Relaxed structures from a DFT study of the reaction PH3(g) + Cl* → PH2* + HCl(g) (exchange with a surface group; the two bonds swap partners) at a surface Ge atom next to Ge on Cl-covered Si(001)-2×1

They can include metastable forms and reference structures, such as a clean host or a free molecule. Learned potentials proposed many of the starting structures, and made any amorphous part.

A slab (Cl16Ge2H35PSi110), relaxed in r2SCAN+rVV10 with the first 64 atoms held:
164
Lattice="15.3748 0 0 0 15.3748 0 0 0 27.5" pbc="T T F"
H 1.922 0.789 6
H 5.766 0.789 6
H 9.609 0.789 6
H 13.453 0.789 6
H 1.922 3.055 6
H 5.766 3.055 6
H 9.609 3.055 6
H 13.453 3.055 6
H 1.922 4.633 6
H 5.766 4.633 6
H 9.609 4.633 6
H 13.453 4.633 6
H 1.922 6.899 6
H 5.766 6.899 6
H 9.609 6.899 6
H 13.453 6.899 6
H 1.922 8.476 6
H 5.766 8.476 6
H 9.609 8.476 6
H 13.453 8.476 6
H 1.922 10.742 6
H 5.766 10.742 6
H 9.609 10.742 6
H 13.453 10.742 6
H 1.922 12.32 6
H 5.766 12.32 6
H 9.609 12.32 6
H 13.453 12.32 6
H 1.922 14.586 6
H 5.766 14.586 6
H 9.609 14.586 6
H 13.453 14.586 6
Si 1.922 1.922 6.968
Si 5.766 1.922 6.968
Si 9.609 1.922 6.968
Si 13.453 1.922 6.968
Si 1.922 5.766 6.968
Si 5.766 5.766 6.968
Si 9.609 5.766 6.968
Si 13.453 5.766 6.968
Si 1.922 9.609 6.968
Si 5.766 9.609 6.968
Si 9.609 9.609 6.968
Si 13.453 9.609 6.968
Si 1.922 13.453 6.968
Si 5.766 13.453 6.968
Si 9.609 13.453 6.968
Si 13.453 13.453 6.968
Si 0 1.922 8.327
Si 3.844 1.922 8.327
Si 7.687 1.922 8.327
Si 11.531 1.922 8.327
Si 0 5.766 8.327
Si 3.844 5.766 8.327
Si 7.687 5.766 8.327
Si 11.531 5.766 8.327
Si 0 9.609 8.327
Si 3.844 9.609 8.327
Si 7.687 9.609 8.327
Si 11.531 9.609 8.327
Si 0 13.453 8.327
Si 3.844 13.453 8.327
Si 7.687 13.453 8.327
Si 11.531 13.453 8.327
Si 3.874 0 9.684
Si 7.656 0 9.684
Si 11.562 0 9.684
Si 15.345 0 9.684
Si 3.872 3.842 9.682
Si 7.657 3.843 9.684
Si 11.562 3.843 9.684
Si 15.346 3.843 9.682
Si 3.875 7.687 9.686
Si 7.66 7.687 9.688
Si 11.559 7.687 9.688
Si 15.343 7.687 9.686
Si 3.872 11.532 9.682
Si 7.657 11.531 9.684
Si 11.562 11.531 9.684
Si 15.346 11.532 9.682
Si 1.922 0 10.965
Si 9.609 0 10.962
Si 1.922 3.843 10.965
Si 9.609 3.843 10.964
Si 1.922 7.687 10.965
Si 9.609 7.687 10.977
Si 1.922 11.531 10.965
Si 9.609 11.532 10.964
Si 5.764 0 11.118
Si 13.454 0 11.118
Si 5.762 3.839 11.114
Si 13.456 3.839 11.114
Si 5.768 7.687 11.122
Si 13.45 7.687 11.122
Si 5.762 11.535 11.114
Si 13.456 11.535 11.114
Si 1.922 1.922 12.287
Si 9.609 1.921 12.286
Si 1.922 5.765 12.287
Si 9.609 5.759 12.296
Si 1.922 9.61 12.287
Si 9.609 9.615 12.296
Si 1.922 13.453 12.287
Si 9.61 13.454 12.286
Si 5.764 1.921 12.516
Si 13.455 1.921 12.516
Si 5.758 5.758 12.512
Si 13.46 5.758 12.512
Si 5.758 9.617 12.512
Si 13.46 9.617 12.512
Si 5.764 13.454 12.516
Si 13.455 13.454 12.516
Si 0.093 1.922 13.769
Si 3.75 1.922 13.769
Si 7.779 1.914 13.766
Si 11.439 1.914 13.765
Si 7.767 5.721 13.763
Si 11.451 5.721 13.763
Si 0.095 5.765 13.769
Si 3.749 5.764 13.769
Si 0.095 9.61 13.769
Si 3.748 9.611 13.77
Si 7.767 9.653 13.763
Si 11.451 9.653 13.764
Si 0.093 13.453 13.769
Si 3.75 13.453 13.769
Si 7.78 13.46 13.765
Si 11.439 13.46 13.765
Si 0.712 0 14.983
Si 3.131 0 14.982
Si 8.4 0 14.981
Si 10.819 0 14.981
Si 0.712 3.843 14.984
Si 3.131 3.843 14.984
Si 8.399 3.821 14.993
Si 10.819 3.822 14.992
Si 0.711 7.688 14.983
Si 3.13 7.687 14.983
Ge 8.358 7.687 14.997
Ge 10.861 7.687 14.997
Si 0.711 11.532 14.984
Si 3.13 11.532 14.984
Si 8.4 11.553 14.99
Si 10.82 11.553 14.993
Cl 0.009 -0.001 16.917
Cl 3.835 0.001 16.916
Cl 7.695 -0.001 16.914
Cl 11.524 -0.001 16.914
Cl 0.008 3.843 16.917
Cl 3.836 3.843 16.917
Cl 7.693 3.829 16.923
Cl 11.527 3.829 16.922
Cl 0.017 7.688 16.917
Cl 3.824 7.688 16.918
Cl 0.003 11.529 16.916
Cl 3.834 11.532 16.918
Cl 7.69 11.548 16.921
Cl 11.523 11.542 16.924
Cl 7.617 7.688 17.026
Cl 11.606 7.687 17.025
H 9.411 9.819 18.78
H 9.55 8.115 19.92
P 10.151 9.4 19.914
H 9.201 9.931 20.828

A slab (Cl16Ge2H35PSi110), relaxed in r2SCAN+rVV10 with the first 64 atoms held:
164
Lattice="15.3748 0 0 0 15.3748 0 0 0 27.5" pbc="T T F"
H 1.922 0.789 6
H 5.766 0.789 6
H 9.609 0.789 6
H 13.453 0.789 6
H 1.922 3.055 6
H 5.766 3.055 6
H 9.609 3.055 6
H 13.453 3.055 6
H 1.922 4.633 6
H 5.766 4.633 6
H 9.609 4.633 6
H 13.453 4.633 6
H 1.922 6.899 6
H 5.766 6.899 6
H 9.609 6.899 6
H 13.453 6.899 6
H 1.922 8.476 6
H 5.766 8.476 6
H 9.609 8.476 6
H 13.453 8.476 6
H 1.922 10.742 6
H 5.766 10.742 6
H 9.609 10.742 6
H 13.453 10.742 6
H 1.922 12.32 6
H 5.766 12.32 6
H 9.609 12.32 6
H 13.453 12.32 6
H 1.922 14.586 6
H 5.766 14.586 6
H 9.609 14.586 6
H 13.453 14.586 6
Si 1.922 1.922 6.968
Si 5.766 1.922 6.968
Si 9.609 1.922 6.968
Si 13.453 1.922 6.968
Si 1.922 5.766 6.968
Si 5.766 5.766 6.968
Si 9.609 5.766 6.968
Si 13.453 5.766 6.968
Si 1.922 9.609 6.968
Si 5.766 9.609 6.968
Si 9.609 9.609 6.968
Si 13.453 9.609 6.968
Si 1.922 13.453 6.968
Si 5.766 13.453 6.968
Si 9.609 13.453 6.968
Si 13.453 13.453 6.968
Si 0 1.922 8.327
Si 3.844 1.922 8.327
Si 7.687 1.922 8.327
Si 11.531 1.922 8.327
Si 0 5.766 8.327
Si 3.844 5.766 8.327
Si 7.687 5.766 8.327
Si 11.531 5.766 8.327
Si 0 9.609 8.327
Si 3.844 9.609 8.327
Si 7.687 9.609 8.327
Si 11.531 9.609 8.327
Si 0 13.453 8.327
Si 3.844 13.453 8.327
Si 7.687 13.453 8.327
Si 11.531 13.453 8.327
Si 3.874 0 9.684
Si 7.656 0 9.684
Si 11.562 0 9.684
Si 15.345 0 9.684
Si 3.872 3.842 9.682
Si 7.657 3.843 9.684
Si 11.562 3.843 9.684
Si 15.346 3.843 9.682
Si 3.875 7.687 9.685
Si 7.66 7.687 9.688
Si 11.559 7.687 9.688
Si 15.343 7.687 9.686
Si 3.872 11.532 9.682
Si 7.657 11.532 9.684
Si 11.562 11.531 9.684
Si 15.346 11.532 9.682
Si 1.922 0 10.964
Si 9.609 0 10.962
Si 1.922 3.843 10.964
Si 9.609 3.844 10.965
Si 1.922 7.687 10.965
Si 9.609 7.688 10.977
Si 1.922 11.531 10.965
Si 9.609 11.532 10.965
Si 5.764 0 11.118
Si 13.454 0 11.118
Si 5.763 3.84 11.114
Si 13.456 3.84 11.115
Si 5.768 7.688 11.122
Si 13.45 7.688 11.122
Si 5.762 11.536 11.114
Si 13.456 11.536 11.115
Si 1.922 1.922 12.287
Si 9.61 1.921 12.286
Si 1.922 5.765 12.287
Si 9.609 5.76 12.297
Si 1.922 9.61 12.287
Si 9.609 9.616 12.296
Si 1.922 13.453 12.287
Si 9.609 13.455 12.286
Si 5.763 1.921 12.516
Si 13.455 1.921 12.516
Si 5.758 5.758 12.512
Si 13.46 5.758 12.512
Si 5.758 9.617 12.512
Si 13.46 9.617 12.512
Si 5.764 13.454 12.516
Si 13.455 13.454 12.516
Si 0.094 1.922 13.768
Si 3.75 1.922 13.769
Si 7.779 1.914 13.764
Si 11.439 1.915 13.767
Si 7.766 5.723 13.763
Si 11.451 5.722 13.765
Si 0.095 5.764 13.769
Si 3.749 5.764 13.77
Si 0.095 9.61 13.769
Si 3.749 9.611 13.769
Si 7.767 9.654 13.763
Si 11.451 9.654 13.764
Si 0.093 13.453 13.769
Si 3.75 13.453 13.769
Si 7.779 13.461 13.766
Si 11.439 13.461 13.766
Si 0.712 0 14.983
Si 3.131 0 14.983
Si 8.4 0.001 14.982
Si 10.819 0.001 14.982
Si 0.711 3.843 14.984
Si 3.131 3.843 14.984
Si 8.399 3.822 14.989
Si 10.818 3.823 14.993
Si 0.712 7.687 14.982
Si 3.131 7.688 14.982
Ge 8.356 7.688 14.998
Ge 10.86 7.688 14.998
Si 0.712 11.532 14.984
Si 3.131 11.532 14.984
Si 8.399 11.554 14.992
Si 10.819 11.554 14.993
Cl 0.008 0 16.916
Cl 3.835 0.001 16.916
Cl 7.695 0.002 16.915
Cl 11.523 0.002 16.915
Cl 0.003 3.842 16.915
Cl 3.836 3.844 16.917
Cl 7.696 3.827 16.922
Cl 11.509 3.834 16.927
Cl 0.02 7.687 16.918
Cl 3.823 7.688 16.918
Cl 0.007 11.531 16.917
Cl 3.836 11.532 16.917
Cl 7.693 11.545 16.922
Cl 11.525 11.547 16.923
Cl 7.613 7.685 17.027
Cl 11.606 7.692 17.027
H 9.667 6.176 18.968
H 7.923 5.446 19.774
P 9.313 5.222 19.956
H 9.399 6.168 21.01

A slab (Cl15Ge2H34PSi110), relaxed in r2SCAN+rVV10 with the first 64 atoms held:
162
Lattice="15.3748 0 0 0 15.3748 0 0 0 27.5" pbc="T T F"
H 1.922 0.789 6
H 5.766 0.789 6
H 9.609 0.789 6
H 13.453 0.789 6
H 1.922 3.055 6
H 5.766 3.055 6
H 9.609 3.055 6
H 13.453 3.055 6
H 1.922 4.633 6
H 5.766 4.633 6
H 9.609 4.633 6
H 13.453 4.633 6
H 1.922 6.899 6
H 5.766 6.899 6
H 9.609 6.899 6
H 13.453 6.899 6
H 1.922 8.476 6
H 5.766 8.476 6
H 9.609 8.476 6
H 13.453 8.476 6
H 1.922 10.742 6
H 5.766 10.742 6
H 9.609 10.742 6
H 13.453 10.742 6
H 1.922 12.32 6
H 5.766 12.32 6
H 9.609 12.32 6
H 13.453 12.32 6
H 1.922 14.586 6
H 5.766 14.586 6
H 9.609 14.586 6
H 13.453 14.586 6
Si 1.922 1.922 6.968
Si 5.766 1.922 6.968
Si 9.609 1.922 6.968
Si 13.453 1.922 6.968
Si 1.922 5.766 6.968
Si 5.766 5.766 6.968
Si 9.609 5.766 6.968
Si 13.453 5.766 6.968
Si 1.922 9.609 6.968
Si 5.766 9.609 6.968
Si 9.609 9.609 6.968
Si 13.453 9.609 6.968
Si 1.922 13.453 6.968
Si 5.766 13.453 6.968
Si 9.609 13.453 6.968
Si 13.453 13.453 6.968
Si 0 1.922 8.327
Si 3.844 1.922 8.327
Si 7.687 1.922 8.327
Si 11.531 1.922 8.327
Si 0 5.766 8.327
Si 3.844 5.766 8.327
Si 7.687 5.766 8.327
Si 11.531 5.766 8.327
Si 0 9.609 8.327
Si 3.844 9.609 8.327
Si 7.687 9.609 8.327
Si 11.531 9.609 8.327
Si 0 13.453 8.327
Si 3.844 13.453 8.327
Si 7.687 13.453 8.327
Si 11.531 13.453 8.327
Si 3.873 0 9.683
Si 7.656 0 9.683
Si 11.562 0 9.683
Si 15.344 0 9.684
Si 3.875 3.843 9.684
Si 7.657 3.843 9.684
Si 11.56 3.843 9.684
Si 15.347 3.842 9.681
Si 3.876 7.687 9.686
Si 7.66 7.687 9.688
Si 11.558 7.688 9.687
Si 15.343 7.687 9.685
Si 3.875 11.531 9.684
Si 7.657 11.532 9.684
Si 11.559 11.531 9.684
Si 15.346 11.533 9.681
Si 1.922 0 10.965
Si 9.61 0 10.961
Si 1.922 3.844 10.964
Si 9.608 3.845 10.965
Si 1.922 7.687 10.964
Si 9.61 7.688 10.977
Si 1.922 11.532 10.963
Si 9.607 11.529 10.967
Si 5.763 0 11.116
Si 13.453 0 11.119
Si 5.766 3.844 11.119
Si 13.456 3.839 11.112
Si 5.768 7.687 11.123
Si 13.45 7.687 11.121
Si 5.766 11.53 11.119
Si 13.455 11.536 11.112
Si 1.922 1.922 12.287
Si 9.609 1.921 12.284
Si 1.922 5.765 12.286
Si 9.606 5.761 12.297
Si 1.921 9.61 12.285
Si 9.603 9.613 12.3
Si 1.921 13.453 12.287
Si 9.61 13.454 12.284
Si 5.762 1.921 12.514
Si 13.453 1.921 12.515
Si 5.768 5.763 12.52
Si 13.459 5.757 12.508
Si 5.768 9.611 12.52
Si 13.459 9.618 12.508
Si 5.762 13.454 12.513
Si 13.453 13.454 12.515
Si 0.092 1.922 13.767
Si 3.75 1.922 13.769
Si 7.778 1.913 13.761
Si 11.438 1.916 13.766
Si 11.45 5.723 13.757
Si 0.092 5.764 13.766
Si 3.751 5.765 13.767
Si 7.778 5.759 13.778
Si 0.092 9.611 13.767
Si 3.75 9.61 13.765
Si 7.775 9.614 13.785
Si 11.45 9.653 13.758
Si 0.092 13.453 13.768
Si 3.75 13.452 13.768
Si 7.778 13.461 13.76
Si 11.438 13.459 13.767
Si 0.711 0 14.98
Si 3.13 0 14.981
Si 8.4 0 14.978
Si 10.818 0 14.979
Si 0.71 3.843 14.981
Si 3.13 3.845 14.982
Si 8.392 3.831 14.971
Si 10.812 3.826 14.987
Si 0.706 7.687 14.978
Si 3.123 7.689 14.974
Ge 10.84 7.688 14.978
Si 0.711 11.531 14.982
Si 3.13 11.53 14.981
Si 8.393 11.545 14.974
Si 10.813 11.55 14.989
Ge 8.342 7.684 15.099
Cl 0.007 0 16.915
Cl 7.693 0.001 16.913
Cl 11.522 0.002 16.914
Cl 0.003 3.842 16.914
Cl 3.831 3.848 16.918
Cl 7.67 3.837 16.906
Cl 11.499 3.839 16.927
Cl 0.026 7.687 16.918
Cl 3.803 7.693 16.916
Cl 0.007 11.531 16.916
Cl 3.831 11.527 16.917
Cl 11.502 11.54 16.928
Cl 7.672 11.552 16.909
Cl 3.834 15.373 16.916
Cl 11.649 7.688 16.993
P 7.62 7.653 17.311
H 8.605 6.691 17.664
H 8.463 8.744 17.653
